Relaxed point defects in Li2MgSiTe4 (I-4)

Each is one defect in a periodic cell, named by the atoms that it adds and removes. Nearby atoms may have rearranged, and its site needn't be the most stable one. Unless it was free, the lattice is the bulk crystal's, which may come from another functional.

Mg in place of one Li atom (Li23Mg13Si12Te48, charge +1), relaxed in r2SCAN:
96
Lattice="-9.6603 -9.6603 -5.9547 -9.6603 9.6603 5.9547 -6.4402 6.4402 -11.9094" pbc="T T T"
Te -14.354 -1.727 -16.286
Li -16.131 0.052 -14.848
Te -20.769 1.725 -13.465
Te -14.349 -4.73 -13.449
Te -14.324 1.727 -13.446
Li -19.324 0.009 -11.9
Li -12.886 0 -11.903
Mg -16.1 3.223 -11.901
Mg -9.704 3.192 -11.948
Li -19.311 6.443 -11.903
Li -12.899 6.442 -11.904
Mg -6.441 6.439 -11.908
Te -11.152 -5.011 -10.354
Te -14.604 -1.447 -10.363
Te -17.589 1.446 -10.363
Te -11.156 1.445 -10.36
Te -21.051 4.993 -10.367
Te -14.609 4.995 -10.359
Te -17.595 7.892 -10.356
Te -11.155 7.885 -10.372
Te -8.19 4.944 -10.331
Li -12.886 -3.221 -8.933
Si -16.097 0.001 -8.93
Si -9.662 -0.01 -8.933
Li -19.313 3.21 -8.928
Li -12.888 3.219 -8.937
Li -6.432 3.155 -8.897
Si -22.536 6.396 -8.904
Si -16.101 6.442 -8.929
Si -9.673 6.478 -8.907
Li -19.327 9.645 -8.93
Li -12.892 9.664 -8.928
Te -11.155 -7.916 -7.533
Te -17.543 -1.498 -7.503
Te -11.113 -1.503 -7.511
Te -14.649 1.491 -7.502
Te -8.227 1.484 -7.492
Te -17.548 4.943 -7.503
Te -11.098 4.951 -7.512
Te -21.115 7.918 -7.497
Te -14.651 7.934 -7.503
Te -8.201 7.943 -7.495
Te -17.546 11.387 -7.494
Li -16.099 -3.216 -5.956
Li -9.665 -3.209 -5.958
Mg -12.874 0.001 -5.96
Mg -6.444 -0.008 -5.956
Li -16.09 3.222 -5.964
Li -9.664 3.22 -5.952
Li -3.223 3.207 -5.951
Mg -19.315 6.429 -5.956
Mg -12.882 6.445 -5.952
Li -16.102 9.646 -5.956
Mg -12.907 -6.398 -5.918
Mg -6.443 6.438 -5.926
Mg -12.856 12.836 -5.915
Te -11.379 -4.655 -4.402
Te -14.37 -1.773 -4.413
Te -7.939 -1.774 -4.408
Te -17.813 1.753 -4.413
Te -11.383 1.772 -4.41
Te -4.957 1.774 -4.413
Te -14.37 4.664 -4.412
Te -7.943 4.663 -4.405
Te -17.831 8.207 -4.415
Te -11.385 8.211 -4.407
Te -14.384 11.092 -4.405
Si -12.879 -3.206 -2.969
Si -6.452 -3.221 -2.978
Li -16.043 0.027 -3.008
Li -9.663 0.002 -2.974
Li -3.279 -0.027 -3.009
Si -19.28 3.225 -3.001
Si -12.869 3.226 -2.983
Si -6.449 3.215 -2.975
Li -16.095 6.441 -2.99
Li -9.659 6.442 -2.977
Si -12.881 9.647 -2.973
Te -4.996 4.715 -1.55
Te -11.441 11.154 -1.551
Te -11.432 -1.722 -1.539
Te -5.012 -1.717 -1.544
Te -14.312 1.722 -1.548
Te -7.891 1.727 -1.539
Te -17.878 4.713 -1.54
Te -11.431 4.719 -1.547
Te -14.332 8.16 -1.544
Mg -16.058 3.248 -0.039
Mg -9.669 3.219 -0.002
Li -12.887 6.434 -0.005
Mg -9.658 9.659 -0.029
Te -11.168 7.908 1.541
Te -14.603 4.989 1.56
Te -8.177 5.01 1.553
Si -9.702 6.434 2.954
Te -8.166 7.913 4.379

One interstitial Li atom (Li25Mg12Si12Te48, charge +1), relaxed in r2SCAN:
97
Lattice="-9.6603 -9.6603 -5.9547 -9.6603 9.6603 5.9547 -6.4402 6.4402 -11.9094" pbc="T T T"
Te -14.371 -1.775 -16.325
Li -16.103 0 -14.919
Te -14.3 -4.733 -13.468
Te -14.351 1.743 -13.487
Te -20.772 1.705 -13.444
Li -12.878 0.005 -12.055
Mg -9.629 3.289 -11.991
Mg -16.103 3.237 -11.92
Te -11.135 -5.011 -10.383
Te -14.654 -1.451 -10.413
Te -11.108 1.449 -10.401
Te -17.613 1.464 -10.363
Te -21.045 4.985 -10.38
Te -14.605 4.996 -10.372
Te -8.163 4.987 -10.357
Te -17.594 7.878 -10.368
Te -11.156 7.889 -10.367
Li -12.903 -3.342 -8.967
Li -12.88 -0.019 -8.976
Li -6.418 3.221 -8.95
Si -22.534 6.434 -8.955
Li -19.316 9.66 -8.958
Si -16.171 -0.013 -8.939
Si -9.588 0.007 -8.936
Li -19.343 3.232 -8.923
Li -12.85 3.324 -8.94
Si -16.099 6.441 -8.934
Si -9.659 6.449 -8.941
Li -12.884 9.654 -8.934
Te -11.1 -7.939 -7.511
Te -17.568 -1.509 -7.494
Te -11.123 -1.465 -7.504
Te -14.63 1.451 -7.505
Te -8.192 1.507 -7.493
Te -17.531 4.927 -7.509
Te -11.089 4.962 -7.485
Te -21.068 7.914 -7.526
Te -14.654 7.933 -7.506
Te -8.205 7.946 -7.516
Te -17.554 11.374 -7.511
Mg -6.408 -0.007 -5.952
Mg -19.305 6.418 -5.973
Mg -6.474 6.365 -6.038
Mg -12.883 6.45 -5.951
Li -9.667 9.645 -5.953
Li -16.091 9.663 -5.964
Mg -12.888 12.869 -5.958
Li -9.664 -3.238 -5.946
Li -16.089 3.223 -5.944
Li -9.649 3.234 -5.949
Mg -12.877 -0.007 -5.772
Te -11.399 -4.667 -4.415
Te -14.413 -1.804 -4.372
Te -7.942 -1.758 -4.424
Te -17.814 1.759 -4.409
Te -11.354 1.801 -4.374
Te -4.939 1.775 -4.405
Te -14.364 4.662 -4.412
Te -7.933 4.673 -4.396
Te -17.805 8.195 -4.409
Te -11.383 8.209 -4.404
Te -14.375 11.098 -4.411
Si -12.886 -3.245 -2.957
Si -6.445 -3.213 -3.002
Li -9.651 -0.009 -2.953
Li -3.216 0.003 -2.982
Si -19.307 3.213 -2.978
Si -12.882 3.236 -2.951
Si -6.44 3.209 -2.975
Li -16.079 6.422 -2.972
Li -9.684 6.428 -2.98
Si -12.88 9.656 -2.98
Li -16.117 0 -2.943
Te -5.018 -1.707 -1.565
Te -17.875 4.724 -1.554
Te -14.324 8.158 -1.554
Te -11.434 11.151 -1.553
Te -11.45 -1.727 -1.547
Te -14.326 1.728 -1.542
Te -7.89 1.726 -1.544
Te -11.435 4.723 -1.525
Te -5 4.703 -1.538
Li -12.884 0.002 0.001
Li -6.442 0.009 0
Li -0.002 -0.001 -0.002
Mg -16.105 3.225 -0.006
Mg -9.661 3.217 0.006
Mg -3.213 3.207 -0.007
Li -12.885 6.449 0.006
Li -6.452 6.42 0.002
Mg -9.683 9.665 0.015
Li -12.874 12.865 -0.004
Te -14.611 4.994 1.538
Te -8.169 4.988 1.551
Te -11.161 7.883 1.554
Si -9.66 6.437 2.977
Te -8.224 7.925 4.418

Li in place of one Mg atom (Li25Mg11Si12Te48, charge -1), relaxed in r2SCAN:
96
Lattice="-9.6603 -9.6603 -5.9547 -9.6603 9.6603 5.9547 -6.4402 6.4402 -11.9094" pbc="T T T"
Te -14.368 -1.787 -16.313
Li -16.135 -0.072 -14.836
Te -20.775 1.727 -13.456
Te -14.324 1.709 -13.451
Te -14.349 -4.67 -13.422
Li -19.29 -0.008 -11.939
Li -12.896 -0.037 -11.877
Mg -22.537 3.225 -11.899
Mg -16.104 3.201 -11.905
Mg -9.662 3.233 -11.888
Li -12.889 6.437 -11.907
Li -6.452 6.439 -11.894
Te -11.171 -5 -10.368
Te -14.659 -1.46 -10.402
Te -11.155 1.443 -10.362
Te -21.035 4.992 -10.373
Te -14.617 4.99 -10.361
Te -8.185 5.002 -10.351
Te -17.598 7.892 -10.358
Te -11.171 7.886 -10.375
Te -17.597 1.457 -10.348
Li -12.947 -3.193 -8.98
Si -16.065 -0.011 -8.956
Si -9.664 0.003 -8.921
Li -19.326 3.216 -8.933
Li -12.884 3.218 -8.924
Li -6.421 3.273 -8.887
Si -22.557 6.396 -8.909
Si -16.105 6.44 -8.927
Si -9.656 6.482 -8.904
Li -19.335 9.655 -8.924
Li -12.882 9.657 -8.942
Te -11.116 -7.933 -7.495
Te -17.539 -1.484 -7.507
Te -11.118 -1.502 -7.509
Te -14.656 1.505 -7.489
Te -8.23 1.501 -7.486
Te -11.125 4.947 -7.515
Te -17.553 4.951 -7.491
Te -21.096 7.93 -7.513
Te -14.658 7.935 -7.494
Te -8.206 7.882 -7.454
Te -17.56 11.392 -7.499
Li -9.678 -3.228 -5.953
Mg -12.886 0.003 -5.967
Mg -6.443 0.013 -5.951
Li -3.27 3.236 -5.98
Mg -19.342 6.446 -5.955
Mg -12.863 6.443 -5.954
Li -6.439 6.439 -5.957
Li -16.101 3.221 -5.949
Li -9.658 3.262 -5.922
Li -16.107 9.667 -5.948
Te -11.388 -4.688 -4.397
Te -14.369 -1.778 -4.413
Te -7.935 -1.783 -4.418
Te -17.838 1.772 -4.409
Te -11.393 1.773 -4.41
Te -4.957 1.763 -4.392
Te -14.376 4.678 -4.405
Te -7.888 4.681 -4.45
Te -17.832 8.213 -4.406
Te -11.379 8.226 -4.408
Te -14.381 11.116 -4.4
Si -12.879 -3.228 -2.978
Si -6.449 -3.231 -2.973
Li -16.102 -0.003 -2.98
Li -9.659 0 -2.982
Li -3.238 0.003 -2.974
Si -19.337 3.219 -2.979
Si -12.881 3.224 -2.977
Si -6.487 3.233 -2.999
Li -16.11 6.441 -2.972
Li -9.598 6.409 -3.021
Si -12.88 9.662 -2.979
Te -11.425 -1.733 -1.553
Te -11.43 4.719 -1.553
Te -5.009 4.702 -1.553
Te -5.003 -1.736 -1.542
Te -14.327 1.73 -1.544
Te -7.896 1.709 -1.539
Te -17.882 4.709 -1.546
Te -14.334 8.17 -1.546
Te -11.445 11.154 -1.535
Li -12.876 -0.005 -0.005
Mg -16.117 3.205 0.009
Mg -9.66 3.211 -0.014
Mg -3.246 3.223 -0.001
Li -12.884 6.44 -0.002
Li -6.443 6.438 -0.013
Mg -9.654 9.653 -0.018
Te -14.613 4.988 1.54
Te -8.177 4.992 1.543
Te -11.159 7.896 1.549
Si -9.667 6.441 2.978
Te -8.221 7.932 4.412
